Relaxed structures from a DFT study of a Ge dangling bond (backed by three Ge) near the interface of SiO2 on Ge(001)

They can include metastable forms and reference structures, such as a clean host or a free molecule. Learned potentials proposed many of the starting structures, and made any amorphous part.

A reaction's end (Ge96H5O71Si30, net moment 1 μB), relaxed in HSE06:
202
Lattice="11.3532 0 0 0 11.3532 0 -0.0758 -0.4005 28.642" pbc="T T T"
O 11.328 5.708 0.394
O 5.638 11.216 0.398
Ge 9.839 10.115 0.636
Ge 6.929 6.869 0.808
Ge 10.272 4.385 0.894
Ge 3.688 3.72 0.997
Ge 6.693 1.115 1.06
Ge 2.022 1.856 1.083
Ge 1.14 6.8 1.143
Ge 4.512 10.038 1.061
Ge 8.434 5.474 2.165
Ge 11.177 8.584 2.156
Ge 0.064 2.736 2.282
Ge 5.662 8.336 2.333
Ge 8.448 11.275 2.272
Ge 5.466 2.741 2.374
Ge 2.734 5.487 2.418
Ge 2.853 11.291 2.361
Ge 9.823 7.029 3.584
Ge 1.333 9.844 3.65
Ge 9.905 1.332 3.656
Ge 7.034 4.117 3.669
Ge 4.198 6.949 3.726
Ge 7.11 9.778 3.723
Ge 4.218 1.267 3.878
Ge 1.339 4.11 3.862
Ge 8.466 2.719 5.095
Ge 5.642 5.542 5.121
Ge 11.233 5.622 5.098
Ge 2.745 8.401 5.085
Ge 8.486 8.364 5.141
Ge 11.299 11.252 5.103
Ge 2.782 2.697 5.237
Ge 5.677 11.179 5.175
Ge 9.847 4.174 6.525
Ge 1.339 6.99 6.538
Ge 7.039 6.967 6.548
Ge 4.178 9.788 6.538
Ge 9.9 9.809 6.537
Ge 1.334 1.283 6.586
Ge 7.077 1.29 6.554
Ge 4.228 4.139 6.576
Ge 11.274 2.748 7.941
Ge 5.601 8.372 7.945
Ge 5.64 2.703 7.977
Ge 2.774 5.561 7.952
Ge 8.442 5.557 7.978
Ge 11.298 8.404 7.985
Ge 2.768 11.212 7.969
Ge 8.477 11.217 7.962
Ge 4.198 1.275 9.379
Ge 9.88 1.315 9.355
Ge 1.361 4.132 9.379
Ge 7.044 4.13 9.403
Ge 4.196 6.967 9.378
Ge 9.866 6.972 9.401
Ge 1.355 9.82 9.412
Ge 7.017 9.798 9.356
Ge 11.281 -0.075 10.793
Ge 2.774 2.689 10.797
Ge 8.464 2.692 10.792
Ge 5.606 5.544 10.8
Ge 11.3 5.545 10.805
Ge 2.795 8.395 10.788
Ge 8.422 8.402 10.799
Ge 5.607 11.2 10.794
Ge 7.044 1.257 12.193
Ge 4.208 4.095 12.206
Ge 9.896 4.082 12.21
Ge 1.381 6.99 12.189
Ge 7.001 6.982 12.23
Ge 4.187 9.8 12.245
Ge 9.818 9.884 12.18
Ge 1.352 1.295 12.26
Ge 11.292 8.493 13.497
Ge 5.643 2.649 13.605
Ge 2.797 5.533 13.584
Ge 8.446 5.512 13.553
Ge 2.742 -0.164 13.676
Ge 8.403 -0.117 13.7
Ge 11.289 2.691 13.711
Ge 5.569 8.381 13.697
Ge 9.917 6.99 14.806
Ge 4.176 1.271 15.042
Ge 7.076 4.073 14.991
Ge 1.336 4.218 15.062
Ge 4.133 6.95 15.098
Ge 1.33 9.757 15.109
Ge 6.967 9.794 15.143
Ge 9.846 1.271 15.159
Ge 0.37 6.179 16.205
Ge 3.036 3.008 16.304
Ge 5.482 5.308 16.33
Ge 2.227 7.85 16.346
Ge 8.685 8.459 16.264
Ge 8.789 3.068 16.419
Ge 5.53 -0.105 16.539
Ge 11.003 10.907 16.508
H 9.874 4.137 16.565
O 9.931 9.553 16.825
O 4.225 4.191 16.867
O 6.619 1.008 17.37
O 2.434 2.348 17.841
O 6.438 5.694 17.782
O 10.865 6.044 17.763
O 8.252 7.641 17.754
H 2.523 8.181 17.807
O 4.599 10.442 17.835
O 8.362 2.727 18.109
O 5.698 8.103 18.139
O 11.289 -0.019 18.21
Si 6.923 7.083 18.458
Si 7.042 1.949 18.616
O 1.25 4.502 18.762
Si 5.169 9.397 18.941
O 5.88 2.981 19.007
Si 2.226 3.283 19.138
Si 0.142 5.592 19.177
O 8.957 10.585 19.35
Si 10.559 10.744 19.534
O 3.577 3.968 19.652
O 6.411 10.014 19.739
O 0.814 6.882 19.888
O 11.077 9.264 19.911
O 7.299 1.109 19.962
O 4.06 8.903 19.986
O 10.389 4.923 20.126
O 7.26 7.015 20.059
Si 5.072 3.746 20.151
Si 7.642 10.912 20.214
O 1.653 2.41 20.37
O 5.616 5.206 20.487
O 10.856 0.397 20.762
Si 0.509 8.192 20.785
O 9.557 2.643 21.224
Si 6.89 5.884 21.168
Si 9.58 4.255 21.341
O 8.079 4.81 21.299
O 1.87 8.888 21.318
Si 3.408 8.412 21.371
O 3.38 6.789 21.503
O 5.084 2.969 21.57
O 1.697 4.554 21.849
O 7.868 10.651 21.782
Si 10.449 1.462 21.895
Si 1.633 2.909 21.913
O 11.078 7.683 22.114
Si 2.682 5.7 22.488
O 0.369 2.181 22.574
O 4.194 9.101 22.606
O 10.308 4.617 22.745
O 6.489 6.393 22.662
O 2.88 2.442 22.809
Si 4.254 3.28 22.926
O 9.676 0.678 23.08
Si 8.192 0.065 23.165
O 3.884 4.844 23.166
O 7.185 1.302 23.404
O 1.773 6.575 23.5
O 4.861 0.165 23.568
Si 0.375 7.406 23.577
Si 4.354 10.029 23.921
Si 5.807 1.287 24.237
O 5.122 2.74 24.151
Si 9.911 5.164 24.205
O 8.328 5.37 24.16
Si 7.05 6.324 24.191
O 0.636 8.843 24.252
O 7.98 10.363 24.365
O 10.691 6.553 24.463
O 7.513 7.81 24.576
O 2.91 10.202 24.603
O 5.494 9.416 24.905
Si 7.09 9.256 25.132
Si 1.642 9.512 25.306
O 10.209 4.152 25.431
O 6.12 5.721 25.396
O 6.09 1.022 25.812
O 8.281 2.46 26.082
O 0.806 10.583 26.194
H 2.139 3.443 26.26
H 2.162 4.184 26.343
O 2.232 8.34 26.252
Si 9.186 3.702 26.603
H 9.62 7.903 26.641
O 7.507 9.31 26.703
Si 6.864 2.066 26.778
Si 6.514 4.981 26.804
O 5.989 3.445 26.881
O 8.144 4.921 26.951
Si 8.64 8.515 27.561
Si 2.448 8.36 27.843
Si 0.817 10.865 27.791
O 9.927 3.253 27.955
O 1.675 0.851 28.063
O 5.924 5.759 28.105
O 7.2 1.468 28.222
O 3.95 8.788 28.228
O 2.051 6.921 28.415
O 10.752 -0.327 28.54
O 1.474 9.521 28.47
O 8.023 7.452 28.587

A reaction's end (Ge96H5O71Si30, net moment 1 μB), relaxed in HSE06:
202
Lattice="11.3532 0 0 0 11.3532 0 -0.0758 -0.4005 28.642" pbc="T T T"
O 11.327 5.713 0.392
O 5.641 11.219 0.39
Ge 9.846 10.119 0.639
Ge 6.934 6.875 0.808
Ge 10.275 4.388 0.895
Ge 6.696 1.118 1.051
Ge 2.006 1.852 1.108
Ge 3.653 3.693 1.058
Ge 1.141 6.8 1.147
Ge 4.513 10.046 1.06
Ge 8.434 5.475 2.165
Ge 11.18 8.585 2.161
Ge 0.058 2.746 2.303
Ge 5.655 8.335 2.331
Ge 8.446 11.276 2.271
Ge 5.465 2.727 2.377
Ge 2.712 5.473 2.433
Ge 2.859 11.296 2.376
Ge 9.821 7.03 3.588
Ge 9.898 1.334 3.662
Ge 7.027 4.119 3.666
Ge 4.188 6.944 3.723
Ge 1.333 9.846 3.655
Ge 7.102 9.781 3.722
Ge 4.224 1.273 3.889
Ge 1.325 4.122 3.887
Ge 8.458 2.723 5.097
Ge 5.638 5.545 5.122
Ge 11.223 5.627 5.115
Ge 2.745 8.4 5.087
Ge 8.481 8.369 5.141
Ge 11.296 11.255 5.106
Ge 2.776 2.699 5.246
Ge 5.674 11.182 5.183
Ge 9.837 4.176 6.532
Ge 1.336 6.995 6.545
Ge 7.035 6.969 6.548
Ge 4.175 9.787 6.54
Ge 9.897 9.811 6.539
Ge 1.331 1.284 6.592
Ge 7.076 1.292 6.56
Ge 4.225 4.142 6.58
Ge 11.27 2.751 7.944
Ge 5.599 8.374 7.947
Ge 5.638 2.707 7.98
Ge 2.773 5.565 7.956
Ge 8.435 5.561 7.983
Ge 11.296 8.408 7.989
Ge 2.765 11.212 7.971
Ge 8.477 11.221 7.966
Ge 4.195 1.277 9.381
Ge 9.879 1.319 9.359
Ge 1.358 4.135 9.38
Ge 7.041 4.135 9.407
Ge 4.195 6.971 9.381
Ge 9.864 6.976 9.403
Ge 1.353 9.824 9.416
Ge 7.016 9.801 9.357
Ge 5.607 -0.15 10.796
Ge 11.281 -0.07 10.797
Ge 2.773 2.693 10.797
Ge 8.463 2.696 10.794
Ge 5.605 5.548 10.804
Ge 11.299 5.55 10.806
Ge 2.795 8.399 10.79
Ge 8.422 8.407 10.8
Ge 7.044 1.261 12.193
Ge 4.207 4.099 12.207
Ge 9.896 4.087 12.212
Ge 1.382 6.994 12.189
Ge 7.001 6.987 12.232
Ge 4.187 9.804 12.246
Ge 9.818 9.889 12.181
Ge 1.353 1.3 12.262
Ge 11.294 8.498 13.496
Ge 5.643 2.653 13.605
Ge 2.797 5.537 13.584
Ge 8.447 5.517 13.554
Ge 2.744 -0.159 13.678
Ge 8.404 -0.112 13.701
Ge 11.29 2.696 13.711
Ge 5.57 8.387 13.697
Ge 9.92 6.994 14.805
Ge 4.178 1.276 15.043
Ge 7.077 4.077 14.991
Ge 1.337 4.222 15.063
Ge 4.135 6.955 15.097
Ge 1.332 9.762 15.108
Ge 6.969 9.799 15.143
Ge 9.848 1.277 15.158
Ge 0.373 6.185 16.204
Ge 3.039 3.013 16.304
Ge 5.483 5.313 16.329
Ge 2.23 7.856 16.345
Ge 8.689 8.466 16.26
Ge 8.792 3.074 16.418
Ge 5.535 -0.099 16.539
Ge 11.006 10.913 16.507
H 9.876 4.144 16.562
O 9.932 9.561 16.825
O 4.226 4.197 16.868
O 6.627 1.013 17.369
O 8.257 7.644 17.749
O 2.439 2.354 17.842
O 6.44 5.7 17.78
O 10.871 6.053 17.763
H 2.526 8.187 17.805
O 4.606 10.45 17.839
O 8.369 2.733 18.108
O 5.704 8.111 18.136
O 11.296 -0.013 18.208
Si 6.928 7.089 18.454
Si 7.05 1.954 18.615
O 1.264 4.515 18.757
Si 5.178 9.404 18.941
O 5.887 2.986 19.005
Si 2.233 3.291 19.137
Si 0.153 5.6 19.174
O 8.967 10.591 19.351
Si 10.569 10.751 19.534
O 3.586 3.971 19.656
O 6.422 10.018 19.738
O 0.824 6.89 19.888
O 11.088 9.272 19.911
O 7.307 1.114 19.961
O 4.07 8.91 19.988
O 10.402 4.927 20.122
O 7.268 7.021 20.054
Si 5.083 3.75 20.151
Si 7.651 10.917 20.214
O 1.653 2.422 20.367
O 5.627 5.21 20.485
O 10.867 0.404 20.762
Si 0.519 8.2 20.785
O 9.567 2.65 21.222
Si 6.901 5.89 21.163
Si 9.592 4.261 21.338
O 8.091 4.818 21.295
O 1.88 8.894 21.319
Si 3.419 8.418 21.372
O 3.392 6.795 21.501
O 5.099 2.975 21.57
O 7.877 10.656 21.783
Si 10.459 1.47 21.894
Si 1.641 2.918 21.911
O 1.706 4.563 21.851
O 11.089 7.691 22.115
Si 2.693 5.707 22.488
O 0.378 2.189 22.575
O 4.203 9.104 22.609
O 10.322 4.625 22.74
O 6.504 6.402 22.657
O 2.89 2.447 22.8
Si 4.264 3.285 22.923
O 9.685 0.688 23.079
Si 8.201 0.074 23.164
O 3.894 4.849 23.165
O 7.191 1.31 23.398
O 1.787 6.587 23.499
O 4.871 0.166 23.57
Si 0.388 7.416 23.578
Si 4.366 10.03 23.925
Si 5.816 1.291 24.234
O 5.126 2.742 24.15
Si 9.928 5.17 24.202
O 8.345 5.377 24.156
Si 7.072 6.337 24.182
O 0.646 8.853 24.253
O 7.991 10.378 24.367
O 10.706 6.559 24.463
O 7.54 7.823 24.562
O 2.925 10.2 24.614
O 5.509 9.416 24.904
Si 7.107 9.263 25.129
Si 1.65 9.518 25.312
O 10.23 4.154 25.426
O 6.142 5.742 25.39
O 6.108 1.027 25.808
O 8.307 2.459 26.08
H 2.097 3.877 26.119
O 0.819 10.592 26.2
O 2.228 8.34 26.258
Si 9.209 3.704 26.6
H 9.63 7.897 26.647
O 7.521 9.31 26.701
Si 6.885 2.074 26.769
Si 6.543 4.995 26.793
O 6.018 3.458 26.851
O 8.171 4.928 26.944
Si 8.651 8.517 27.564
Si 2.449 8.363 27.849
Si 0.823 10.871 27.798
O 9.945 3.254 27.954
O 1.679 0.856 28.081
O 5.946 5.766 28.094
O 7.202 1.483 28.219
O 3.951 8.797 28.226
H 3.934 3.644 28.263
O 2.061 6.925 28.427
O 10.756 -0.321 28.545
O 1.475 9.524 28.476
O 8.032 7.464 28.598

A reaction's end (Ge96H3O71Si30, net moment 1 μB), relaxed in HSE06:
200
Lattice="11.3532 0 0 0 11.3532 0 -0.0758 -0.4005 28.642" pbc="T T T"
O 11.33 5.702 0.392
O 5.637 11.213 0.396
Ge 9.838 10.112 0.634
Ge 6.928 6.865 0.808
Ge 10.271 4.381 0.892
Ge 3.684 3.717 0.997
Ge 6.692 1.112 1.058
Ge 2.02 1.851 1.083
Ge 1.139 6.797 1.143
Ge 4.511 10.035 1.058
Ge 8.434 5.47 2.163
Ge 11.175 8.58 2.155
Ge 0.062 2.732 2.281
Ge 5.659 8.332 2.331
Ge 8.446 11.271 2.27
Ge 5.464 2.738 2.372
Ge 2.732 5.483 2.418
Ge 2.853 11.286 2.361
Ge 9.822 7.025 3.583
Ge 1.331 9.839 3.648
Ge 9.903 1.327 3.655
Ge 7.032 4.113 3.667
Ge 4.196 6.946 3.725
Ge 7.108 9.774 3.721
Ge 4.217 1.263 3.876
Ge 1.338 4.105 3.862
Ge 8.464 2.715 5.093
Ge 5.641 5.538 5.12
Ge 11.232 5.618 5.097
Ge 2.744 8.397 5.084
Ge 8.484 8.36 5.139
Ge 11.298 11.248 5.101
Ge 2.781 2.692 5.236
Ge 5.676 11.176 5.174
Ge 9.846 4.17 6.524
Ge 1.337 6.986 6.537
Ge 7.037 6.963 6.547
Ge 4.177 9.784 6.537
Ge 9.898 9.805 6.536
Ge 1.333 1.279 6.585
Ge 7.076 1.286 6.553
Ge 4.226 4.136 6.575
Ge 11.273 2.744 7.94
Ge 5.599 8.368 7.944
Ge 5.638 2.699 7.975
Ge 2.773 5.557 7.95
Ge 8.44 5.553 7.977
Ge 11.297 8.399 7.984
Ge 2.766 11.208 7.967
Ge 8.476 11.213 7.961
Ge 4.196 1.271 9.378
Ge 9.878 1.311 9.354
Ge 1.359 4.128 9.377
Ge 7.043 4.127 9.402
Ge 4.195 6.963 9.377
Ge 9.864 6.968 9.4
Ge 1.354 9.816 9.411
Ge 7.016 9.794 9.355
Ge 11.28 -0.079 10.792
Ge 2.773 2.685 10.795
Ge 8.463 2.688 10.79
Ge 5.605 5.54 10.799
Ge 11.299 5.541 10.804
Ge 2.793 8.392 10.786
Ge 8.421 8.398 10.797
Ge 5.606 11.196 10.793
Ge 7.042 1.253 12.191
Ge 4.207 4.091 12.204
Ge 9.895 4.079 12.209
Ge 1.38 6.986 12.187
Ge 6.999 6.978 12.229
Ge 4.185 9.796 12.244
Ge 9.816 9.88 12.178
Ge 1.351 1.291 12.258
Ge 11.291 8.489 13.495
Ge 5.641 2.645 13.604
Ge 2.795 5.529 13.582
Ge 8.445 5.508 13.552
Ge 2.74 -0.168 13.675
Ge 8.401 -0.121 13.699
Ge 11.288 2.687 13.709
Ge 5.567 8.378 13.695
Ge 9.916 6.986 14.805
Ge 4.174 1.267 15.04
Ge 7.075 4.069 14.989
Ge 1.334 4.214 15.06
Ge 4.132 6.946 15.096
Ge 1.329 9.753 15.107
Ge 6.965 9.79 15.142
Ge 9.845 1.267 15.157
Ge 0.369 6.175 16.204
Ge 3.035 3.004 16.302
Ge 5.481 5.304 16.329
Ge 2.227 7.846 16.344
Ge 8.684 8.455 16.262
Ge 8.788 3.064 16.417
Ge 5.528 -0.109 16.538
Ge 11.002 10.903 16.507
H 9.873 4.133 16.564
O 9.929 9.549 16.823
O 4.224 4.187 16.865
O 6.617 1.005 17.369
O 2.432 2.344 17.839
O 6.436 5.691 17.78
O 10.864 6.04 17.762
O 8.25 7.637 17.752
H 2.524 8.176 17.804
O 4.598 10.438 17.835
O 8.361 2.723 18.107
O 5.697 8.1 18.136
O 11.287 -0.023 18.208
Si 6.922 7.08 18.456
Si 7.041 1.945 18.614
O 1.249 4.498 18.76
Si 5.168 9.393 18.939
O 5.88 2.978 19.006
Si 2.225 3.279 19.136
Si 0.141 5.588 19.175
O 8.956 10.58 19.348
Si 10.557 10.74 19.533
O 3.576 3.964 19.65
O 6.409 10.011 19.738
O 0.813 6.878 19.886
O 11.076 9.261 19.909
O 7.298 1.105 19.96
O 4.059 8.898 19.985
O 10.388 4.919 20.124
O 7.258 7.012 20.057
Si 5.072 3.742 20.15
Si 7.64 10.908 20.212
O 1.652 2.405 20.368
O 5.614 5.202 20.486
O 10.853 0.393 20.76
Si 0.507 8.188 20.783
O 9.555 2.64 21.223
Si 6.888 5.88 21.166
Si 9.579 4.251 21.34
O 8.078 4.808 21.297
O 1.869 8.883 21.317
Si 3.407 8.408 21.37
O 3.379 6.785 21.502
O 5.083 2.965 21.569
O 1.696 4.549 21.847
O 7.867 10.647 21.781
Si 10.447 1.459 21.893
Si 1.632 2.905 21.911
O 11.076 7.679 22.112
Si 2.68 5.695 22.487
O 0.367 2.177 22.571
O 4.193 9.096 22.605
O 10.307 4.614 22.744
O 6.488 6.389 22.661
O 2.879 2.437 22.806
Si 4.253 3.276 22.924
O 9.674 0.675 23.079
Si 8.19 0.061 23.164
O 3.881 4.839 23.166
O 7.182 1.297 23.403
O 1.77 6.571 23.498
O 4.859 0.16 23.568
Si 0.373 7.403 23.575
Si 4.353 10.024 23.92
O 5.12 2.736 24.149
Si 5.805 1.282 24.236
Si 9.91 5.16 24.204
O 8.327 5.365 24.159
Si 7.05 6.32 24.189
O 0.635 8.839 24.25
O 7.979 10.359 24.363
O 10.688 6.55 24.461
O 7.514 7.806 24.575
O 2.909 10.195 24.603
O 5.493 9.41 24.903
Si 7.09 9.252 25.13
Si 1.64 9.507 25.306
O 10.21 4.149 25.431
O 6.119 5.718 25.394
O 6.09 1.018 25.812
O 8.28 2.457 26.08
O 0.804 10.578 26.193
O 2.228 8.334 26.251
Si 9.185 3.698 26.602
H 9.618 7.897 26.64
O 7.507 9.306 26.701
Si 6.864 2.063 26.777
Si 6.514 4.978 26.803
O 5.988 3.442 26.879
O 8.144 4.917 26.95
Si 8.639 8.511 27.56
Si 2.447 8.356 27.843
Si 0.816 10.861 27.791
O 9.927 3.249 27.954
O 1.674 0.846 28.064
O 5.923 5.756 28.103
O 7.199 1.465 28.221
O 3.949 8.787 28.224
O 2.054 6.918 28.419
O 10.75 -0.33 28.54
O 1.472 9.517 28.469
O 8.022 7.451 28.588
